Relaxed structures: F-43m CdSe(100) on R-3m LiRhO2(10-14)

2 cells of CdSe(100) on 2 of LiRhO2(10-14), with [001] along [20-2-1]; the film is strained by −0.7% and −4.6% in the plane and +3.9% along its normal. The learned potential PET-MAD placed the film on the substrate, for up to three pairs of terminations. DFT then relaxed up to 6 Å on each side of the interface, with the rest of the substrate held and the rest of the film rigid, and the same atoms of each slab alone.

The interface (16 Cd, 18 Li, 36 O, 18 Rh and 16 Se atoms), relaxed in r2SCAN+rVV10:
104
Lattice="0 5.8283 0 -6.0686 0 0 0 0 56" pbc="T T F"
O -4.555 0.586 7.228
O -1.521 0.586 7.228
Rh -3.039 1.934 7.183
Rh -0.005 1.934 7.183
O -4.556 3.357 7.244
O -1.521 3.357 7.244
Li -3.038 4.983 7.228
Li -0.004 4.983 7.228
Li -4.563 0.556 9.226
Li -1.529 0.556 9.226
O -3.035 2.118 9.16
O 0 2.118 9.16
Rh -4.552 3.495 9.284
Rh -1.518 3.495 9.284
O -3.034 4.878 9.347
O 0 4.878 9.347
O -4.55 0.66 11.418
O -1.516 0.66 11.418
O -4.55 3.695 11.371
O -1.516 3.695 11.371
Rh -3.034 5.09 11.385
Rh 0 5.09 11.385
Li -3.048 2.197 11.45
Li -0.013 2.197 11.45
O -3.034 5.278 13.428
O 0 5.278 13.428
Rh -4.551 0.844 13.476
Rh -1.517 0.844 13.476
O -3.034 2.237 13.523
O 0 2.237 13.523
Li -4.551 3.758 13.476
Li -1.517 3.758 13.476
O -4.551 1.03 15.528
O -1.517 1.03 15.528
Rh -3.034 2.424 15.575
Rh 0 2.424 15.575
O -4.551 3.817 15.623
O -1.517 3.817 15.623
Li -3.034 5.338 15.575
Li 0 5.338 15.575
O -3.034 2.61 17.628
O 0 2.61 17.628
Li -4.551 1.089 17.675
Li -1.517 1.089 17.675
Rh -4.551 4.003 17.675
Rh -1.517 4.003 17.675
O -3.034 5.397 17.723
O 0 5.397 17.723
Li -6.054 2.633 19.727
Li -3.05 2.638 19.736
O -4.552 4.192 19.727
O -1.514 4.192 19.726
O -4.548 1.16 19.838
O -1.518 1.157 19.803
Rh -6.067 5.59 19.773
Rh -3.033 5.59 19.769
Li -1.525 4.138 21.836
O -3.02 5.786 21.788
O -0.007 5.778 21.802
Rh -4.552 1.322 21.924
Rh -1.508 1.35 21.887
Li -4.551 4.197 21.928
O -6.042 2.696 22.046
O -3.051 2.73 22.03
Li -2.885 5.519 23.66
Li -0.28 5.631 23.726
O -1.462 1.444 23.902
O -1.555 4.19 23.852
O -4.59 1.427 23.973
O -4.478 4.249 23.98
Rh -3.009 2.772 24.093
Rh -0.003 2.943 24.099
Cd -4.515 5.709 25.814
Se -2.929 1.793 26.519
Se -0.141 3.88 26.512
Cd -1.515 5.766 27.805
Cd -4.561 2.848 28.295
Se -0.079 1.275 29.632
Se -2.959 4.414 29.626
Cd -1.52 2.843 31.208
Cd -4.554 5.757 31.208
Se -3.037 1.386 32.795
Se -0.002 4.3 32.795
Cd -4.554 2.843 34.382
Cd -1.52 5.757 34.382
Se -0.002 1.386 35.969
Se -3.037 4.3 35.969
Cd -1.52 2.843 37.556
Cd -4.554 5.757 37.556
Se -3.037 1.386 39.143
Se -0.002 4.3 39.143
Cd -4.554 2.843 40.73
Cd -1.52 5.757 40.73
Se -0.002 1.386 42.317
Se -3.037 4.3 42.317
Cd -1.52 2.843 43.903
Cd -4.554 5.757 43.903
Se -3.037 1.406 45.479
Se -0.003 4.283 45.48
Cd -4.552 2.844 47.109
Cd -1.517 5.761 47.059
Se -5.849 1.137 48.703
Se -3.258 4.554 48.698
Cd -1.525 2.842 48.855

The strained slab of F-43m CdSe(100) alone (16 Cd and 16 Se atoms), relaxed in r2SCAN+rVV10:
32
Lattice="0 5.8283 0 -6.0686 0 0 0 0 35.84" pbc="T T F"
Cd -4.544 5.766 6.619
Se -2.805 1.647 6.78
Se -0.218 4.06 6.775
Cd -4.552 2.851 8.418
Cd -1.515 5.762 8.369
Se -6.067 1.374 9.998
Se -3.034 4.324 9.997
Cd -1.513 2.853 11.574
Cd -4.547 5.767 11.574
Se -3.03 1.396 13.161
Se -6.064 4.31 13.161
Cd -4.547 2.853 14.748
Cd -1.513 5.767 14.748
Se -6.064 1.396 16.335
Se -3.03 4.31 16.335
Cd -1.513 2.853 17.922
Cd -4.547 5.767 17.922
Se -3.03 1.396 19.509
Se -6.064 4.31 19.509
Cd -4.547 2.853 21.096
Cd -1.513 5.767 21.096
Se -6.064 1.396 22.682
Se -3.03 4.31 22.682
Cd -1.513 2.853 24.269
Cd -4.547 5.767 24.269
Se -3.03 1.415 25.845
Se -6.064 4.292 25.846
Cd -1.51 5.771 27.425
Cd -4.545 2.853 27.475
Se -5.842 1.147 29.069
Se -3.251 4.564 29.064
Cd -1.518 2.851 29.221

The interface (16 Cd, 18 Li, 36 O, 18 Rh and 16 Se atoms), relaxed in r2SCAN+rVV10:
104
Lattice="0 5.8283 0 -6.0686 0 0 0 0 60.48" pbc="T T F"
O -4.555 0.586 7.943
O -1.521 0.586 7.943
Rh -3.039 1.934 7.898
Rh -0.005 1.934 7.898
Li -3.038 4.983 7.942
Li -0.004 4.983 7.942
O -4.556 3.357 7.959
O -1.521 3.357 7.959
Li -4.563 0.556 9.941
Li -1.529 0.556 9.941
O -3.035 2.118 9.875
O 0 2.118 9.875
Rh -4.552 3.495 9.999
Rh -1.518 3.495 9.999
O -3.034 4.878 10.061
O 0 4.878 10.061
O -4.55 0.66 12.133
O -1.516 0.66 12.133
O -4.55 3.695 12.086
O -1.516 3.695 12.086
Rh -3.034 5.09 12.1
Rh 0 5.09 12.1
Li -3.048 2.197 12.165
Li -0.013 2.197 12.165
O -3.034 5.278 14.143
O 0 5.278 14.143
Rh -4.551 0.844 14.19
Rh -1.517 0.844 14.19
O -3.034 2.237 14.238
O 0 2.237 14.238
Li -4.551 3.758 14.19
Li -1.517 3.758 14.19
O -4.551 1.03 16.242
O -1.517 1.03 16.242
Rh -3.034 2.424 16.29
Rh 0 2.424 16.29
O -4.551 3.817 16.338
O -1.517 3.817 16.338
Li -3.034 5.338 16.29
Li 0 5.338 16.29
O -3.034 2.61 18.343
O 0 2.61 18.343
Li -4.551 1.089 18.39
Li -1.517 1.089 18.39
Rh -4.551 4.003 18.39
Rh -1.517 4.003 18.39
O -3.034 5.397 18.438
O 0 5.397 18.438
Li -3.041 2.621 20.412
O -4.552 4.184 20.441
O -1.523 4.184 20.44
O -4.554 1.143 20.527
O -1.521 1.142 20.519
Li -0.006 2.661 20.505
Rh -3.038 5.578 20.491
Rh -0.003 5.581 20.486
O -3.043 5.768 22.533
O -0.009 5.787 22.523
Rh -4.561 1.331 22.609
Rh -1.526 1.332 22.601
Li -4.595 4.234 22.635
Li -1.498 4.237 22.634
O -3.045 2.682 22.746
O -0.006 2.729 22.673
O -4.574 1.464 24.633
O -1.531 1.464 24.613
Li -0.013 5.648 24.611
Li -3.045 5.659 24.606
Rh -3.052 2.905 24.72
O -4.564 4.222 24.697
O -1.54 4.235 24.675
Rh -0.021 2.874 24.774
Se -0.251 2.606 27.1
Cd -4.162 2.301 28.456
Cd -0.647 4.694 28.543
Se -5.482 0.515 30.099
Se -2.52 3.459 30.083
Cd -1.108 1.84 31.661
Cd -4.129 4.768 31.717
Se -2.609 0.401 33.269
Se -5.643 3.315 33.269
Cd -4.126 1.858 34.855
Cd -1.092 4.773 34.855
Se -5.643 0.401 36.442
Se -2.609 3.315 36.442
Cd -1.092 1.858 38.029
Cd -4.126 4.773 38.029
Se -2.609 0.401 39.616
Se -5.643 3.315 39.616
Cd -4.126 1.858 41.203
Cd -1.092 4.773 41.203
Se -5.643 0.401 42.79
Se -2.609 3.315 42.79
Cd -1.092 1.858 44.377
Cd -4.126 4.773 44.377
Se -2.609 0.401 45.964
Se -5.643 3.315 45.964
Cd -4.14 1.87 47.546
Cd -1.068 4.765 47.548
Se -2.607 3.321 49.129
Se -5.642 0.407 49.161
Cd -1.429 1.525 50.67
Cd -3.782 5.118 50.67
Se -2.606 0.408 52.564

The strained slab of F-43m CdSe(100) alone (16 Cd and 16 Se atoms), relaxed in r2SCAN+rVV10:
32
Lattice="0 5.8283 0 -6.0686 0 0 0 0 40.32" pbc="T T F"
Se -5.735 3.223 7.214
Cd -4.468 2.203 9.103
Cd -0.759 4.437 9.1
Se -5.654 0.392 10.643
Se -2.623 3.31 10.616
Cd -1.135 1.825 12.225
Cd -4.136 4.761 12.229
Se -2.635 0.38 13.81
Se -5.669 3.294 13.81
Cd -4.152 1.837 15.397
Cd -1.118 4.751 15.397
Se -5.669 0.38 16.984
Se -2.635 3.294 16.984
Cd -1.118 1.837 18.571
Cd -4.152 4.751 18.571
Se -2.635 0.38 20.158
Se -5.669 3.294 20.158
Cd -4.152 1.837 21.745
Cd -1.118 4.751 21.745
Se -5.669 0.38 23.332
Se -2.635 3.294 23.332
Cd -1.118 1.837 24.919
Cd -4.152 4.751 24.919
Se -2.635 0.38 26.506
Se -5.669 3.294 26.506
Cd -4.166 1.848 28.088
Cd -1.094 4.744 28.09
Se -5.668 0.385 29.703
Se -2.633 3.3 29.671
Cd -1.455 1.503 31.212
Cd -3.808 5.097 31.212
Se -2.632 0.387 33.106
